Relaxed structures: Pm-3m Ni3Ge(110) on Im-3m W(110)

3 cells of Ni3Ge(110) on 8 of W(110), with [1-11] along [001]; the film is strained by +3.5% and +3.5% in the plane and −2.0% along its normal. The learned potential PET-MAD placed the film on the substrate, for up to three pairs of terminations. DFT then relaxed up to 6 Å on each side of the interface, with the rest of the substrate held and the rest of the film rigid, and the same atoms of each slab alone.

The interface (15 Ge, 45 Ni and 48 W atoms), relaxed in r2SCAN+rVV10:
108
Lattice="3.6475 5.1584 0 -7.295 5.1584 0 0 0 38.4" pbc="T T F"
W -1.823 1.292 7.344
W 0.913 1.292 7.344
W -5.47 3.871 7.344
W -2.735 3.872 7.344
W 0.001 3.871 7.344
W 2.737 3.871 7.344
W -3.647 6.451 7.344
W -0.911 6.451 7.344
W 0.001 0.001 9.495
W -3.646 2.58 9.495
W -0.911 2.58 9.495
W 1.825 2.581 9.495
W -4.558 5.16 9.495
W -1.823 5.16 9.495
W 0.913 5.16 9.495
W -2.734 7.739 9.495
W -1.824 1.29 11.723
W 0.912 1.29 11.723
W -5.471 3.869 11.723
W -2.736 3.869 11.723
W 0 3.869 11.723
W 2.736 3.869 11.723
W -3.647 6.448 11.723
W -0.912 6.448 11.723
W -0.91 2.579 13.952
W -4.557 5.157 13.954
W -1.824 5.157 13.968
W 0.91 5.16 13.963
W 3.646 5.158 13.951
W -5.47 7.736 13.963
W -2.736 7.738 13.967
W -0.003 7.738 13.954
W -2.728 3.868 16.171
W 0.018 3.881 16.217
W 2.716 3.855 16.213
W -6.366 6.448 16.161
W -0.925 6.439 16.227
W 1.807 6.447 16.16
W -3.635 6.456 16.229
W -1.831 9.027 16.169
W -0.025 0.024 18.288
W -3.655 2.609 18.342
W -0.886 2.551 18.293
W -4.551 5.126 18.347
W -1.831 5.108 18.494
W 0.916 5.211 18.526
W -5.474 7.685 18.532
W -2.729 7.789 18.484
Ni 0.12 3.588 20.306
Ni 2.611 4.174 20.308
Ni -3.583 6.208 20.303
Ni -0.994 6.726 20.306
Ni -2.246 2.597 20.36
Ni -5.975 5.202 20.359
Ni -4.115 3.891 21.286
Ge -0.468 1.311 21.396
Ge -1.779 4.744 21.465
Ni 0.875 5.61 21.456
Ni -5.445 7.325 21.469
Ge -2.789 8.192 21.463
Ni -2.304 2.623 22.735
Ni 0.107 3.499 22.7
Ni 2.613 4.281 22.7
Ni -5.921 5.152 22.733
Ni -3.525 6.045 22.693
Ni -1.047 6.888 22.695
Ni -0.463 1.31 23.878
Ge -4.112 3.888 23.86
Ni -1.69 4.769 23.914
Ge 0.763 5.603 23.898
Ge -5.335 7.332 23.902
Ni -2.884 8.165 23.913
Ni -2.281 2.6 25.138
Ni 0.146 3.455 25.124
Ni 2.576 4.322 25.123
Ni -5.94 5.175 25.138
Ni -3.514 6.033 25.128
Ni -1.06 6.901 25.13
Ge -0.463 1.309 26.329
Ni -4.11 3.888 26.329
Ge -1.679 4.748 26.329
Ni 0.753 5.608 26.329
Ni -5.326 7.327 26.329
Ge -2.895 8.187 26.329
Ni -2.289 2.599 27.561
Ni 0.147 3.459 27.563
Ni 2.575 4.318 27.561
Ni -5.932 5.179 27.563
Ni -3.505 6.038 27.561
Ni -1.069 6.898 27.563
Ni -0.464 1.31 28.718
Ge -4.109 3.888 28.721
Ni -1.68 4.749 28.718
Ge 0.754 5.607 28.721
Ge -5.325 7.327 28.721
Ni -2.896 8.188 28.718
Ni -2.262 2.609 30.046
Ni 0.113 3.449 30.047
Ni 2.602 4.329 30.046
Ni -5.967 5.168 30.047
Ni -3.477 6.048 30.046
Ni -1.103 6.888 30.047
Ni -4.113 3.888 31.024
Ni 0.75 5.608 31.024
Ni -5.329 7.327 31.024
Ge -0.466 1.31 31.085
Ge -1.682 4.749 31.085
Ge -2.898 8.188 31.085

The strained slab of Pm-3m Ni3Ge(110) alone (15 Ge and 45 Ni atoms), relaxed in r2SCAN+rVV10:
60
Lattice="3.6475 5.1584 0 -7.295 5.1584 0 0 0 24" pbc="T T F"
Ni -2.297 2.596 6.674
Ni 0.16 3.462 6.674
Ni 2.566 4.306 6.673
Ni -5.921 5.179 6.673
Ni -3.515 6.032 6.674
Ni -1.052 6.899 6.671
Ge -0.462 1.305 7.593
Ge -1.675 4.748 7.598
Ge -2.89 8.183 7.597
Ni -4.112 3.885 7.754
Ni 0.759 5.607 7.753
Ni -5.329 7.322 7.756
Ni -2.285 2.601 8.987
Ni 0.141 3.459 8.987
Ni 2.582 4.316 8.986
Ni -5.937 5.174 8.987
Ni -3.5 6.034 8.988
Ni -1.074 6.892 8.985
Ni -0.461 1.309 10.116
Ni -1.678 4.747 10.123
Ni -2.894 8.184 10.119
Ge -4.108 3.885 10.154
Ge 0.756 5.605 10.153
Ge -5.324 7.324 10.154
Ni -2.278 2.598 11.382
Ni 0.139 3.452 11.383
Ni 2.585 4.32 11.38
Ni -5.942 5.173 11.382
Ni -3.494 6.039 11.382
Ni -1.077 6.893 11.382
Ge -0.461 1.306 12.573
Ni -4.108 3.885 12.573
Ge -1.677 4.745 12.573
Ni 0.755 5.605 12.573
Ni -5.324 7.324 12.573
Ge -2.893 8.184 12.573
Ni -2.287 2.596 13.805
Ni 0.149 3.457 13.807
Ni 2.577 4.316 13.805
Ni -5.93 5.176 13.807
Ni -3.503 6.035 13.805
Ni -1.067 6.896 13.807
Ni -0.462 1.307 14.962
Ge -4.107 3.885 14.964
Ni -1.678 4.746 14.962
Ge 0.756 5.604 14.964
Ge -5.323 7.324 14.964
Ni -2.894 8.185 14.962
Ni -2.26 2.607 16.289
Ni 0.115 3.446 16.291
Ni 2.604 4.326 16.289
Ni -5.965 5.166 16.291
Ni -3.475 6.046 16.289
Ni -1.101 6.885 16.291
Ge -0.464 1.307 17.329
Ni -4.111 3.886 17.268
Ge -1.68 4.746 17.329
Ni 0.752 5.605 17.268
Ni -5.327 7.325 17.268
Ge -2.896 8.185 17.329

The interface (15 Ge, 45 Ni and 48 W atoms), relaxed in r2SCAN+rVV10:
108
Lattice="3.6475 5.1584 0 -7.295 5.1584 0 0 0 38.4" pbc="T T F"
W -1.823 1.292 7.349
W 0.913 1.292 7.349
W -5.47 3.871 7.349
W -2.735 3.872 7.349
W 0.001 3.871 7.349
W 2.737 3.871 7.349
W -3.647 6.451 7.349
W -0.911 6.451 7.349
W 0.001 0.001 9.501
W -3.646 2.58 9.501
W -0.911 2.58 9.501
W 1.825 2.581 9.501
W -4.558 5.16 9.501
W -1.823 5.16 9.501
W 0.913 5.16 9.501
W -2.734 7.739 9.501
W -1.824 1.29 11.729
W 0.912 1.29 11.729
W -5.471 3.869 11.729
W -2.736 3.869 11.729
W 0 3.869 11.729
W 2.736 3.869 11.729
W -3.647 6.448 11.729
W -0.912 6.448 11.729
W -0.002 0.001 13.975
W -0.915 2.581 13.966
W -4.56 5.156 13.963
W -1.826 5.16 13.961
W 0.916 5.155 13.964
W -5.47 7.735 13.962
W -2.736 7.738 13.961
W 0.002 7.734 13.975
W -1.822 1.289 16.246
W 0.895 1.282 16.188
W -5.469 3.868 16.228
W -2.751 3.857 16.203
W -0.002 3.866 16.158
W -3.65 6.445 16.17
W -0.895 6.452 16.179
W -4.543 9.035 16.199
W 1.812 2.569 18.319
W -1.816 5.172 18.317
W -0.911 2.617 18.409
W 0.908 5.117 18.385
W -4.558 5.202 18.392
W -2.727 7.692 18.368
W 3.629 5.145 18.573
W 0.014 7.725 18.567
Ni 1.827 6.408 20.31
Ni -2.959 4.488 20.356
Ni -4.272 8.262 20.371
Ge -1.802 8.981 20.413
Ge 0.578 2.063 20.508
Ge -0.544 5.544 20.516
Ni -4.836 5.968 21.342
Ni -2.408 6.804 21.329
Ni -1.175 3.35 21.538
Ni 1.211 4.258 21.518
Ni 0.012 7.641 21.518
Ni -3.637 10.3 21.503
Ge -3.037 4.678 22.75
Ni -1.817 8.963 22.747
Ni 0.661 2.093 22.824
Ni -0.627 5.517 22.826
Ge 1.837 6.384 22.762
Ge -4.23 8.094 22.758
Ni -4.83 5.941 23.906
Ni -2.439 6.823 23.903
Ni -1.205 3.364 23.965
Ni 1.234 4.245 23.958
Ni 0.007 7.684 23.957
Ni -3.631 10.246 23.953
Ge 0.621 2.08 25.212
Ni -3.023 4.671 25.162
Ge -0.595 5.529 25.213
Ni 1.835 6.383 25.167
Ni -4.244 8.097 25.163
Ge -1.81 8.963 25.186
Ni -1.203 3.375 26.382
Ni 1.229 4.234 26.382
Ni -4.85 5.954 26.382
Ni -2.419 6.813 26.382
Ni 0.013 7.673 26.382
Ni -3.634 10.252 26.382
Ni 0.621 2.086 27.628
Ge -3.025 4.663 27.593
Ni -0.595 5.524 27.628
Ge 1.838 6.383 27.593
Ge -4.241 8.102 27.593
Ni -1.811 8.963 27.628
Ni -1.2 3.376 28.77
Ni 1.224 4.234 28.772
Ni -4.855 5.953 28.772
Ni -2.416 6.815 28.77
Ni 0.009 7.673 28.772
Ni -3.632 10.254 28.77
Ni -3.025 4.664 29.999
Ni 1.838 6.384 29.999
Ni -4.241 8.103 29.999
Ge 0.625 2.086 30.151
Ge -0.591 5.525 30.151
Ge -1.807 8.964 30.151
Ni -1.21 3.373 31.081
Ni 1.245 4.24 31.083
Ni -4.835 5.959 31.083
Ni -2.426 6.811 31.081
Ni 0.029 7.679 31.083
Ni -3.642 10.25 31.081

The strained slab of Pm-3m Ni3Ge(110) alone (15 Ge and 45 Ni atoms), relaxed in r2SCAN+rVV10:
60
Lattice="3.6475 5.1584 0 -7.295 5.1584 0 0 0 24" pbc="T T F"
Ge 0.617 2.08 6.673
Ni -3.031 4.661 6.704
Ge -0.598 5.52 6.673
Ni 1.834 6.379 6.704
Ni -4.245 8.098 6.704
Ge -1.814 8.958 6.673
Ni -1.181 3.379 7.709
Ni 1.2 4.22 7.708
Ni -4.88 5.941 7.709
Ni -2.396 6.818 7.71
Ni -0.015 7.66 7.708
Ni -3.613 10.256 7.709
Ni 0.617 2.08 9.038
Ge -3.027 4.66 9.012
Ni -0.596 5.52 9.038
Ge 1.836 6.379 9.012
Ge -4.244 8.099 9.012
Ni -1.812 8.959 9.038
Ni -1.21 3.369 10.189
Ni 1.233 4.231 10.188
Ni -4.847 5.953 10.188
Ni -2.425 6.807 10.189
Ni 0.018 7.671 10.188
Ni -3.641 10.246 10.189
Ge 0.621 2.081 11.448
Ni -3.029 4.66 11.418
Ge -0.595 5.52 11.448
Ni 1.836 6.38 11.418
Ni -4.243 8.099 11.418
Ge -1.811 8.959 11.448
Ni -1.204 3.371 12.626
Ni 1.228 4.23 12.626
Ni -4.851 5.95 12.626
Ni -2.419 6.81 12.626
Ni 0.012 7.669 12.626
Ni -3.635 10.248 12.626
Ge -3.026 4.659 13.836
Ge 1.837 6.379 13.836
Ge -4.242 8.098 13.836
Ni 0.62 2.082 13.872
Ni -0.596 5.521 13.872
Ni -1.811 8.959 13.872
Ni -1.201 3.372 15.014
Ni 1.224 4.23 15.015
Ni -4.856 5.949 15.015
Ni -2.417 6.811 15.014
Ni 0.008 7.669 15.015
Ni -3.633 10.25 15.014
Ni -3.026 4.66 16.243
Ni 1.837 6.38 16.243
Ni -4.242 8.1 16.243
Ge 0.624 2.082 16.395
Ge -0.592 5.521 16.395
Ge -1.808 8.96 16.395
Ni -1.211 3.369 17.325
Ni 1.244 4.236 17.326
Ni -4.836 5.955 17.326
Ni -2.427 6.808 17.325
Ni 0.028 7.675 17.326
Ni -3.643 10.246 17.325
